Relaxed structures from a DFT study of Ir(acac)3 adsorbed on Ir(111) precovered with 23.6 B per nm²

They can include metastable forms and reference structures, such as a clean host or a free molecule. Learned potentials proposed many of the starting structures, and made any amorphous part.

A slab (B38Ir150), relaxed in rev-vdW-DF2 with the first 100 atoms held:
188
Lattice="13.643 0 0 -6.8215 11.8152 0 0 0 35" pbc="T T F"
Ir 1.364 0.788 6
Ir 4.093 0.788 6
Ir 6.821 0.788 6
Ir 9.55 0.788 6
Ir 12.279 0.788 6
Ir 0 3.151 6
Ir 2.729 3.151 6
Ir 5.457 3.151 6
Ir 8.186 3.151 6
Ir 10.914 3.151 6
Ir -1.364 5.514 6
Ir 1.364 5.514 6
Ir 4.093 5.514 6
Ir 6.822 5.514 6
Ir 9.55 5.514 6
Ir -2.729 7.877 6
Ir 0 7.877 6
Ir 2.729 7.877 6
Ir 5.457 7.877 6
Ir 8.186 7.877 6
Ir -4.093 10.24 6
Ir -1.364 10.24 6
Ir 1.364 10.24 6
Ir 4.093 10.24 6
Ir 6.822 10.24 6
Ir 0 0 8.228
Ir 2.729 0 8.228
Ir 5.457 0 8.228
Ir 8.186 0 8.228
Ir 10.914 0 8.228
Ir -1.364 2.363 8.228
Ir 1.364 2.363 8.228
Ir 4.093 2.363 8.228
Ir 6.822 2.363 8.228
Ir 9.55 2.363 8.228
Ir -2.729 4.726 8.228
Ir 0 4.726 8.228
Ir 2.729 4.726 8.228
Ir 5.457 4.726 8.228
Ir 8.186 4.726 8.228
Ir -4.093 7.089 8.228
Ir -1.364 7.089 8.228
Ir 1.364 7.089 8.228
Ir 4.093 7.089 8.228
Ir 6.821 7.089 8.228
Ir -5.457 9.452 8.228
Ir -2.729 9.452 8.228
Ir 0 9.452 8.228
Ir 2.729 9.452 8.228
Ir 5.457 9.452 8.228
Ir 0 1.575 10.456
Ir 2.729 1.575 10.456
Ir 5.457 1.575 10.456
Ir 8.186 1.575 10.456
Ir 10.914 1.575 10.456
Ir -1.364 3.938 10.456
Ir 1.364 3.938 10.456
Ir 4.093 3.938 10.456
Ir 6.822 3.938 10.456
Ir 9.55 3.938 10.456
Ir -2.729 6.301 10.456
Ir 0 6.301 10.456
Ir 2.729 6.301 10.456
Ir 5.457 6.301 10.456
Ir 8.186 6.301 10.456
Ir -4.093 8.665 10.456
Ir -1.364 8.665 10.456
Ir 1.364 8.665 10.456
Ir 4.093 8.665 10.456
Ir 6.821 8.665 10.456
Ir -5.457 11.027 10.456
Ir -2.729 11.027 10.456
Ir 0 11.027 10.456
Ir 2.729 11.027 10.456
Ir 5.457 11.027 10.456
Ir 1.364 0.788 12.684
Ir 4.093 0.788 12.684
Ir 6.821 0.788 12.684
Ir 9.55 0.788 12.684
Ir 12.279 0.788 12.684
Ir 0 3.151 12.684
Ir 2.729 3.151 12.684
Ir 5.457 3.151 12.684
Ir 8.186 3.151 12.684
Ir 10.914 3.151 12.684
Ir -1.364 5.514 12.684
Ir 1.364 5.514 12.684
Ir 4.093 5.514 12.684
Ir 6.822 5.514 12.684
Ir 9.55 5.514 12.684
Ir -2.729 7.877 12.684
Ir 0 7.877 12.684
Ir 2.729 7.877 12.684
Ir 5.457 7.877 12.684
Ir 8.186 7.877 12.684
Ir -4.093 10.24 12.684
Ir -1.364 10.24 12.684
Ir 1.364 10.24 12.684
Ir 4.093 10.24 12.684
Ir 6.822 10.24 12.684
Ir 0.018 0.006 14.925
Ir 2.726 0.001 14.929
Ir 10.923 0.014 14.87
Ir 1.358 2.363 14.912
Ir 4.078 2.363 14.879
Ir 6.827 2.366 14.884
Ir 9.539 2.369 14.934
Ir 12.269 2.362 14.91
Ir -0.017 4.723 14.885
Ir 2.724 4.724 14.893
Ir 5.442 4.731 14.86
Ir 8.191 4.729 14.949
Ir 10.915 4.715 14.932
Ir -1.347 7.074 14.873
Ir 1.362 7.098 14.932
Ir 4.075 7.096 14.861
Ir 6.834 7.092 14.868
Ir 2.721 9.446 14.894
Ir -5.446 9.46 14.883
Ir -2.711 9.463 14.893
Ir 0.02 9.455 14.923
Ir 5.466 9.459 14.883
Ir -1.347 11.81 14.884
Ir 1.362 11.804 14.889
Ir 9.558 7.064 14.95
Ir 5.471 1.599 17.036
Ir 5.4 6.363 17.022
Ir 10.921 1.567 17.103
Ir 1.328 3.912 17.106
Ir -1.347 8.651 17.081
Ir 6.808 8.676 17.103
Ir 2.771 11.037 17.054
Ir 5.446 10.983 17.114
Ir 2.726 1.575 17.215
Ir 6.732 3.972 17.213
Ir -2.758 6.302 17.177
Ir 0.027 6.331 17.237
Ir 2.688 6.285 17.182
Ir -4.033 8.659 17.178
Ir 4.085 8.674 17.156
Ir 0.024 1.519 17.34
Ir 8.184 1.594 17.256
Ir -1.453 3.946 17.331
Ir 4.003 3.943 17.264
Ir 8.15 6.327 17.333
Ir -2.694 11.024 17.26
Ir -5.406 11.038 17.361
Ir 0.077 10.991 17.405
Ir 9.411 3.936 17.451
Ir 1.424 8.652 17.537
B 5.28 4.862 18.525
B 5.54 0.102 18.595
B 6.688 11.636 18.636
B 1.596 11.782 18.617
B 12.178 2.239 18.743
B 10.657 4.765 18.738
B -1.45 7.208 18.71
B 8.296 8.021 18.678
B 6.74 2.443 18.775
B -0.015 3.186 18.782
B 4.008 7.104 18.772
B -0.102 9.38 18.782
B 3.849 2.4 18.907
B 2.57 3.421 18.905
B -2.991 9.543 18.941
B 1.346 5.887 19.007
B 6.862 7.221 18.991
B -4.838 9.656 18.966
B 3.866 0.626 19.1
B 7.835 4.08 19.117
B -0.216 5.032 19.058
B 6.887 5.419 19.115
B 2.219 7.265 19.105
B 3.168 8.668 19.099
B -3.938 11.105 19.081
B 3.271 11.524 19.146
B 8.496 2.578 19.212
B 5.316 1.622 19.298
B -1.779 5.646 19.306
B 5.436 6.357 19.297
B -1.541 8.783 19.348
B 5.046 11.473 19.34
B 11.063 1.175 19.351
B 1.205 4.183 19.4
B 7.131 8.953 19.364
B 4.127 10.014 19.372
B 5.915 10.081 19.411
B 9.361 1.22 19.467
